Relaxed crystal structures

MnNi12Sb3 (P4/mmm), relaxed in r2SCAN:
{"group": "P4/mmm", "cell": {"a": 3.672, "c": 14.53}, "sites": [["Mn", "1a", 0, 0, 0], ["Ni", "1c", 0.5, 0.5, 0], ["Ni", "1d", 0.5, 0.5, 0.5], ["Ni", "2h", 0.5, 0.5, 0.2484], ["Ni", "4i", 0, 0.5, 0.1176], ["Ni", "4i", 0, 0.5, 0.3731], ["Sb", "1b", 0, 0, 0.5], ["Sb", "2g", 0, 0, 0.2432]]}

MnNi12Sb3 (P4/mmm), relaxed in PBEsol:
{"group": "P4/mmm", "cell": {"a": 3.655, "c": 14.418}, "sites": [["Mn", "1a", 0, 0, 0], ["Ni", "1c", 0.5, 0.5, 0], ["Ni", "1d", 0.5, 0.5, 0.5], ["Ni", "2h", 0.5, 0.5, 0.2475], ["Ni", "4i", 0, 0.5, 0.1162], ["Ni", "4i", 0, 0.5, 0.3723], ["Sb", "1b", 0, 0, 0.5], ["Sb", "2g", 0, 0, 0.241]]}
